Relaxed structures: CuHg2GaSe4

In CuHg2GaSe4, every Hg atom was replaced by Zn or Cd. Each began in the structure of CuHg2GaSe4, and the atoms and the lattice relaxed within its symmetry.

CuHg2GaSe4 (I-42m), relaxed in PBEsol:
{"group": "I-42m", "cell": {"a": 5.786, "c": 11.913}, "sites": [["Cu", "2a", 0, 0, 0], ["Ga", "2b", 0, 0, 0.5], ["Hg", "4d", 0, 0.5, 0.25], ["Se", "8i", 0.2465, 0.2465, 0.891]]}

CuHg2GaSe4 (I-42m), relaxed in HSE06:
{"group": "I-42m", "cell": {"a": 5.881, "c": 11.837}, "sites": [["Cu", "2a", 0, 0, 0], ["Ga", "2b", 0, 0, 0.5], ["Hg", "4d", 0, 0.5, 0.25], ["Se", "8i", 0.2477, 0.2477, 0.3899]]}

CuHg2GaSe4 (I-42m), relaxed in HISS+SOC:
{"group": "I-42m", "cell": {"a": 5.846, "c": 11.698}, "sites": [["Cu", "2a", 0, 0, 0], ["Ga", "2b", 0, 0, 0.5], ["Hg", "4d", 0, 0.5, 0.25], ["Se", "8i", 0.2465, 0.2465, 0.3889]]}

CuZn2GaSe4 (I-42m), relaxed in r2SCAN:
{"group": "I-42m", "cell": {"a": 5.64, "c": 11.198}, "sites": [["Cu", "2a", 0, 0, 0], ["Ga", "2b", 0, 0, 0.5], ["Se", "8i", 0.2492, 0.2492, 0.8774], ["Zn", "4d", 0, 0.5, 0.25]]}

CuZn2GaSe4 (I-42m), relaxed in PBEsol:
{"group": "I-42m", "cell": {"a": 5.604, "c": 11.157}, "sites": [["Cu", "2a", 0, 0, 0], ["Ga", "2b", 0, 0, 0.5], ["Se", "8i", 0.2469, 0.2469, 0.8775], ["Zn", "4d", 0, 0.5, 0.25]]}

CuZn2GaSe4 (I-42m), relaxed in HISS+SOC:
{"group": "I-42m", "cell": {"a": 5.649, "c": 11.168}, "sites": [["Cu", "2a", 0, 0, 0], ["Ga", "2b", 0, 0, 0.5], ["Se", "8i", 0.2473, 0.2473, 0.3771], ["Zn", "4d", 0, 0.5, 0.25]]}

CuCd2GaSe4 (I-42m), relaxed in r2SCAN:
{"group": "I-42m", "cell": {"a": 5.834, "c": 11.829}, "sites": [["Cd", "4d", 0, 0.5, 0.25], ["Cu", "2a", 0, 0, 0], ["Ga", "2b", 0, 0, 0.5], ["Se", "8i", 0.2495, 0.2495, 0.3895]]}

CuCd2GaSe4 (I-42m), relaxed in PBEsol:
{"group": "I-42m", "cell": {"a": 5.786, "c": 11.77}, "sites": [["Cd", "4d", 0, 0.5, 0.25], ["Cu", "2a", 0, 0, 0], ["Ga", "2b", 0, 0, 0.5], ["Se", "8i", 0.2478, 0.2478, 0.8893]]}

CuCd2GaSe4 (I-42m), relaxed in HSE06:
{"group": "I-42m", "cell": {"a": 5.878, "c": 11.793}, "sites": [["Cd", "4d", 0, 0.5, 0.25], ["Cu", "2a", 0, 0, 0], ["Ga", "2b", 0, 0, 0.5], ["Se", "8i", 0.2468, 0.2468, 0.3886]]}

CuCd2GaSe4 (I-42m), relaxed in HISS+SOC:
{"group": "I-42m", "cell": {"a": 5.851, "c": 11.71}, "sites": [["Cd", "4d", 0, 0.5, 0.25], ["Cu", "2a", 0, 0, 0], ["Ga", "2b", 0, 0, 0.5], ["Se", "8i", 0.2454, 0.2454, 0.3883]]}

CuCd2GaSe4 (I-42m), held on the lattice of CuHg2GaSe4, relaxed in r2SCAN:
{"group": "I-42m", "cell": {"a": 5.827, "c": 11.998}, "sites": [["Cd", "4d", 0, 0.5, 0.25], ["Cu", "2a", 0, 0, 0], ["Ga", "2b", 0, 0, 0.5], ["Se", "8i", 0.2495, 0.2495, 0.3894]]}

CuCd2GaSe4 (I-42m), held on the lattice of CuHg2GaSe4, relaxed in PBEsol:
{"group": "I-42m", "cell": {"a": 5.786, "c": 11.913}, "sites": [["Cd", "4d", 0, 0.5, 0.25], ["Cu", "2a", 0, 0, 0], ["Ga", "2b", 0, 0, 0.5], ["Se", "8i", 0.2478, 0.2478, 0.8892]]}

CuCd2GaSe4 (I-42m), held on the lattice of CuHg2GaSe4, relaxed in HSE06:
{"group": "I-42m", "cell": {"a": 5.881, "c": 11.838}, "sites": [["Cd", "4d", 0, 0.5, 0.25], ["Cu", "2a", 0, 0, 0], ["Ga", "2b", 0, 0, 0.5], ["Se", "8i", 0.2467, 0.2467, 0.3885]]}

CuCd2GaSe4 (I-42m), held on the lattice of CuHg2GaSe4, relaxed in HISS+SOC:
{"group": "I-42m", "cell": {"a": 5.846, "c": 11.699}, "sites": [["Cd", "4d", 0, 0.5, 0.25], ["Cu", "2a", 0, 0, 0], ["Ga", "2b", 0, 0, 0.5], ["Se", "8i", 0.2454, 0.2454, 0.3883]]}
